Relaxed surfaces of HgMgTe2 (R-3m)

Miller indices refer to the conventional cell with roughly a = 4.2 Å, c = 20.7 Å. A slab's termination, or an adsorbate's site, needn't be the most stable one. Unless it was free, the lattice is the bulk crystal's, which may come from another functional.

A (01-12) slab (10 Hg, 10 Mg and 20 Te atoms), relaxed in r2SCAN+rVV10 with the first 20 atoms held:
40
Lattice="7.3666 0 0 0 8.5093 0 0 0 31.738" pbc="T T F"
Hg 4.909 0 12.395
Mg 1.226 2.127 12.395
Hg 4.909 4.255 12.395
Mg 1.226 6.382 12.395
Te 2.384 0 14.107
Te 2.384 4.255 14.107
Te 6.206 2.127 14.157
Te 6.206 6.382 14.157
Mg 7.364 0 15.869
Hg 3.681 2.127 15.869
Mg 7.364 4.255 15.869
Hg 3.681 6.382 15.869
Te 4.977 0 17.63
Te 1.155 2.127 17.581
Te 4.977 4.255 17.63
Te 1.155 6.382 17.581
Hg 2.452 0 19.343
Mg 6.135 2.127 19.343
Hg 2.452 4.255 19.343
Mg 6.135 6.382 19.343
Te 1.978 2.38 6.906
Te 5.524 7.872 6.861
Hg 0.054 0.922 8.139
Mg 3.508 0.543 8.447
Hg 5.834 6.206 9.009
Mg 2.209 4.097 9.081
Te 3.073 6.633 9.995
Te 7.194 4.454 10.601
Te 3.543 2.288 10.732
Te 7.284 0.117 10.89
Te 0.077 4.137 20.848
Te 3.818 1.967 21.006
Te 0.167 8.31 21.137
Te 4.288 6.131 21.743
Mg 5.152 0.158 22.657
Hg 1.528 6.558 22.729
Mg 3.853 3.711 23.291
Hg 7.308 3.333 23.599
Te 5.384 1.875 24.832
Te 1.838 4.891 24.877

A (01-12) slab (5 Hg, 5 Mg and 10 Te atoms), relaxed in r2SCAN+rVV10 with the first 8 atoms held:
20
Lattice="4.2547 0 0 0 7.3666 0 0 0 29.9765" pbc="T T F"
Mg 2.127 1.226 12.395
Hg 0 4.909 12.395
Te 0 2.384 14.107
Te 2.127 6.206 14.157
Hg 2.127 3.681 15.869
Mg 0 7.364 15.869
Te 2.127 1.155 17.581
Te 0 4.977 17.63
Te 0 4.537 7.019
Te 2.127 1.596 7.15
Hg 2.127 6.266 7.493
Mg 0 2.393 8.949
Te 0 0.063 10.802
Te 2.127 3.578 10.751
Hg 0 2.595 19.187
Mg 2.127 6.242 19.57
Te 0 0.311 20.942
Te 2.127 3.834 21.404
Mg 0 5.281 22.242
Hg 2.127 6.97 23.728

A (10-11) slab (8 Hg, 8 Mg and 16 Te atoms), relaxed in r2SCAN+rVV10 with the first 14 atoms held:
32
Lattice="7.3666 0 0 2.4573 8.1468 0 0 0 28.8333" pbc="T T F"
Hg 1.229 1.851 11.683
Hg 2.457 5.925 11.683
Te 3.754 3.312 12.577
Te 4.983 7.385 12.577
Mg 4.912 0.74 13.497
Mg 6.141 4.814 13.497
Te 7.298 2.243 14.417
Te 8.527 6.316 14.417
Hg 2.457 3.703 15.311
Hg 3.686 7.776 15.311
Te 3.754 1.09 16.205
Te 4.983 5.163 16.205
Mg 6.141 2.592 17.125
Mg 7.369 6.665 17.125
Te 7.564 6.603 7.154
Hg 8.585 4.188 7.911
Hg 9.73 8.081 7.934
Te 2.034 1.611 8.243
Te 3.886 5.473 9.033
Mg 6.286 6.844 9.815
Mg 4.985 3.135 10.123
Te 5.868 0.513 10.732
Te 7.403 4.39 10.947
Te 7.118 0.07 18.242
Te 8.136 4.225 18.281
Hg 4.562 7.66 19.404
Te 4.456 3.369 19.59
Mg 5.843 1.1 20.547
Mg 6.767 4.518 20.704
Hg 2.286 2.669 20.946
Te 6.396 7.264 21.315
Te 7.494 2.387 22.463

A (10-17) slab (14 Hg, 14 Mg and 28 Te atoms), relaxed in r2SCAN+rVV10 with the first 26 atoms held:
56
Lattice="8.5093 0 0 -2.1273 11.0521 0 0 0 30.5275" pbc="T T F"
Te 0 8.959 11.791
Te 4.255 8.959 11.791
Mg 2.127 6.959 12.312
Mg 6.382 6.959 12.312
Te 0 4.959 12.834
Te 4.255 4.959 12.834
Hg 2.127 2.866 13.47
Hg 6.382 2.866 13.47
Te 0 0.773 14.106
Te 4.255 0.773 14.106
Mg 0 9.825 14.627
Mg 4.255 9.825 14.627
Te 2.127 7.825 15.149
Te 6.382 7.825 15.149
Hg 0 5.733 15.785
Hg 4.255 5.733 15.785
Te 2.127 3.64 16.421
Te 6.382 3.64 16.421
Mg 0 1.64 16.943
Mg 4.255 1.64 16.943
Te 0 10.692 17.464
Te 4.255 10.692 17.464
Hg 2.127 8.599 18.101
Hg 6.382 8.599 18.101
Te 0 6.506 18.737
Te 4.255 6.506 18.737
Te 0.508 2.577 6.367
Te 2.535 10.709 7.062
Te 6.314 9.112 7.348
Mg 7.337 0.715 7.505
Mg 2.585 1.381 7.633
Hg 4.578 7.292 8.555
Hg -0.023 8.176 8.718
Mg 0.44 3.791 8.928
Te 2.026 6.411 9.229
Te 6.575 5.522 9.565
Hg 3.136 10.095 9.626
Te 7.198 1.736 10.144
Te 2.582 2.29 10.217
Mg 5.004 3.492 10.581
Hg 0.524 0.045 11.272
Mg 2.083 4.586 19.318
Mg 6.159 4.327 19.486
Te -0.185 2.397 19.822
Te 3.958 2.485 19.762
Hg 6.202 0.554 20.288
Mg 1.01 8.158 20.904
Te -1.591 9.021 21.127
Mg 4.485 7.504 21.446
Hg 0.867 0.544 21.876
Te 2.097 5.848 22.032
Te 2.97 9.81 21.998
Te 6 5.018 22.46
Hg 3.857 3.229 22.565
Hg 0 4.041 22.91
Te 1.735 2.119 23.953

A (01-15) slab (12 Hg, 12 Mg and 24 Te atoms), relaxed in r2SCAN+rVV10 with the first 22 atoms held:
48
Lattice="8.5093 0 0 2.1273 9.2706 0 0 0 30.8817" pbc="T T F"
Te 4.255 5.795 11.942
Te 8.509 5.795 11.942
Mg 4.255 2.922 12.681
Mg 8.509 2.922 12.681
Te 4.255 0.05 13.42
Te 8.509 0.05 13.42
Hg 2.127 6.337 14.061
Hg 6.382 6.337 14.061
Te 2.127 3.354 14.702
Te 6.382 3.354 14.702
Mg 2.127 0.482 15.441
Mg 6.382 0.482 15.441
Te 4.255 6.88 16.18
Te 8.509 6.88 16.18
Hg 4.255 3.897 16.821
Hg 8.509 3.897 16.821
Te 4.255 0.913 17.462
Te 8.509 0.913 17.462
Mg 2.127 7.312 18.201
Mg 6.382 7.312 18.201
Te 2.127 4.439 18.94
Te 6.382 4.439 18.94
Te 4.673 4.542 7.736
Te 8.795 4.742 7.94
Hg 4.662 1.893 8.239
Te 6.336 8.448 8.178
Te 2.288 8.593 8.336
Hg 8.454 2.075 8.804
Mg 8.58 7.211 9.355
Mg 2.617 4.634 9.616
Mg 6.482 4.68 9.929
Te 2.163 2.207 10.847
Hg 5.917 8.873 10.804
Te 6.38 2.094 10.902
Hg 2.785 8.179 10.995
Hg 7.852 2.055 19.887
Te 8.473 8.027 20.035
Te 4.256 8.14 19.98
Hg 4.72 1.361 20.078
Mg 4.155 5.554 20.952
Mg 8.02 5.6 21.266
Mg 2.056 3.023 21.526
Hg 2.183 8.159 22.077
Te 8.349 1.641 22.546
Hg 5.974 8.341 22.642
Te 4.301 1.786 22.704
Te 1.842 5.492 22.942
Te 5.964 5.692 23.146

A (11-26) slab (7 Hg, 7 Mg and 14 Te atoms), relaxed in r2SCAN+rVV10 with the first 10 atoms held:
28
Lattice="7.3693 0 0 2.4564 8.1446 0 0 0 26.9408" pbc="T T F"
Hg 6.141 0.366 11.656
Mg 7.369 4.438 11.656
Te 2.456 5.855 12.525
Te 1.228 1.909 12.602
Mg 3.685 3.327 13.47
Hg 4.913 7.399 13.47
Te 6.141 4.744 14.339
Te 4.913 0.798 14.416
Mg 7.369 2.215 15.284
Hg 8.597 6.288 15.284
Te 5.295 4.749 6.661
Hg 6.035 2.436 7.869
Mg 7.189 6.159 8.194
Te 9.211 8.098 8.711
Te 1.417 3.976 9.074
Mg 3.917 5.161 9.095
Hg 2.55 1.514 9.971
Te 5.616 6.99 10.384
Te 4.98 3.143 10.862
Te 2.39 3.51 16.079
Te 4.209 7.807 16.556
Hg 4.819 5.14 16.97
Mg 3.453 1.492 17.845
Te 5.952 2.677 17.866
Te 7.984 6.699 18.23
Mg 0.18 0.494 18.746
Hg 1.334 4.217 19.071
Te 2.074 1.904 20.28
